Relaxed structures from a DFT study of a 3-layer stack of H-MoTe2 in AbA BaB AbA stacking; sites lettered from the bottom, anions in capitals

They can include metastable forms, forms that only their symmetry keeps from distorting, and reference structures, such as a clean host or a free molecule. Many lattices were held, and may come from another functional.

A free-standing sheet (3 Mo and 6 Te atoms), relaxed in r2SCAN+rVV10:
9
Lattice="3.0624 -1.7681 0 3.0624 1.7681 0 0 0 32" pbc="T T F"
Te 0 0 7.076
Mo 2.042 0 8.873
Te 0 0 10.673
Te 2.042 0 14.201
Mo 0 0 16
Te 2.042 0 17.799
Te 0 0 21.327
Mo 2.042 0 23.127
Te 0 0 24.924

A free-standing sheet (1 Mo and 2 Te atoms), relaxed in r2SCAN+rVV10:
3
Lattice="3.0624 -1.7681 0 3.0624 1.7681 0 0 0 32" pbc="T T F"
Te 0 0 14.202
Mo 2.042 0 16
Te 0 0 17.798

A free-standing sheet (3 Mo and 6 Te atoms), relaxed in rev-vdW-DF2:
9
Lattice="3.0509 -1.7614 0 3.0509 1.7614 0 0 0 32" pbc="T T F"
Te 0 0 7.142
Mo 2.034 0 8.957
Te 0 0 10.777
Te 2.034 0 14.181
Mo 0 0 16
Te 2.034 0 17.819
Te 0 0 21.223
Mo 2.034 0 23.043
Te 0 0 24.858

A free-standing sheet (1 Mo and 2 Te atoms), relaxed in rev-vdW-DF2:
3
Lattice="3.0509 -1.7614 0 3.0509 1.7614 0 0 0 32" pbc="T T F"
Te 0 0 14.184
Mo 2.034 0 16
Te 0 0 17.816

A free-standing sheet (3 Mo and 6 Te atoms), relaxed in optB86b-vdW:
9
Lattice="3.047 -1.7592 0 3.047 1.7592 0 0 0 32" pbc="T T F"
Te 0 0 7.136
Mo 2.031 0 8.951
Te 0 0 10.772
Te 2.031 0 14.18
Mo 0 0 16
Te 2.031 0 17.82
Te 0 0 21.228
Mo 2.031 0 23.049
Te 0 0 24.864

A free-standing sheet (1 Mo and 2 Te atoms), relaxed in optB86b-vdW:
3
Lattice="3.047 -1.7592 0 3.047 1.7592 0 0 0 32" pbc="T T F"
Te 0 0 14.183
Mo 2.031 0 16
Te 0 0 17.817

A free-standing sheet (3 Mo and 6 Te atoms), relaxed in LDA:
9
Lattice="3.0005 -1.7324 0 3.0005 1.7324 0 0 0 32" pbc="T T F"
Te 0 0 7.304
Mo 2 0 9.103
Te 0 0 10.909
Te 2 0 14.196
Mo 0 0 16
Te 2 0 17.804
Te 0 0 21.091
Mo 2 0 22.897
Te 0 0 24.696

A free-standing sheet (1 Mo and 2 Te atoms), relaxed in LDA:
3
Lattice="3.0005 -1.7324 0 3.0005 1.7324 0 0 0 32" pbc="T T F"
Te 0 0 14.199
Mo 2 0 16
Te 0 0 17.801
